Relaxed point defects in AlSc3Mg8 (P-3m1)

Each is one defect in a periodic cell, named by the atoms that it adds and removes. Nearby atoms may have rearranged, and its site needn't be the most stable one. Unless it was free, the lattice is the bulk crystal's, which may come from another functional.

One interstitial H atom (Al4HMg32Sc12, net moment 5.3 μB), relaxed in r2SCAN with the lattice free:
49
Lattice="3.1607 5.4744 0 3.1607 -5.4744 0 0 0 -31.0615" pbc="T T T"
Al 3.163 -1.832 -29.844
Sc 1.6 0.915 -29.849
Sc 4.726 0.915 -29.849
Sc 3.163 3.622 -29.849
H 3.163 1.817 -29.125
Mg 3.163 -3.655 -27.248
Mg 1.584 -0.921 -27.248
Mg 4.742 -0.921 -27.248
Mg 3.163 1.817 -27.096
Mg 3.163 -1.832 -24.629
Mg 1.58 0.903 -24.583
Mg 4.746 0.903 -24.583
Mg 3.163 3.645 -24.583
Mg 3.163 -3.659 -21.988
Mg 1.581 -0.919 -21.988
Mg 4.745 -0.919 -21.988
Mg 3.163 1.817 -21.947
Mg 3.163 -1.832 -19.443
Mg 1.586 0.907 -19.33
Mg 4.74 0.907 -19.33
Mg 3.163 3.638 -19.33
Sc 3.163 -3.612 -16.753
Sc 1.622 -0.943 -16.753
Sc 4.704 -0.943 -16.753
Al 3.163 1.817 -16.741
Al 3.163 -1.832 -14.299
Sc 1.622 0.928 -14.295
Sc 4.704 0.928 -14.295
Sc 3.163 3.596 -14.295
Mg 3.163 -3.653 -11.719
Mg 1.586 -0.922 -11.719
Mg 4.74 -0.922 -11.719
Mg 3.163 1.817 -11.613
Mg 3.163 -1.832 -9.103
Mg 1.582 0.905 -9.069
Mg 4.744 0.905 -9.069
Mg 3.163 3.643 -9.069
Mg 3.163 -3.658 -6.475
Mg 1.582 -0.92 -6.475
Mg 4.744 -0.92 -6.475
Mg 3.163 1.817 -6.44
Mg 3.163 -1.832 -3.936
Mg 1.586 0.907 -3.825
Mg 4.74 0.907 -3.825
Mg 3.163 3.638 -3.825
Al 3.163 1.817 -1.263
Sc 3.163 -3.611 -1.244
Sc 1.622 -0.943 -1.244
Sc 4.704 -0.943 -1.244
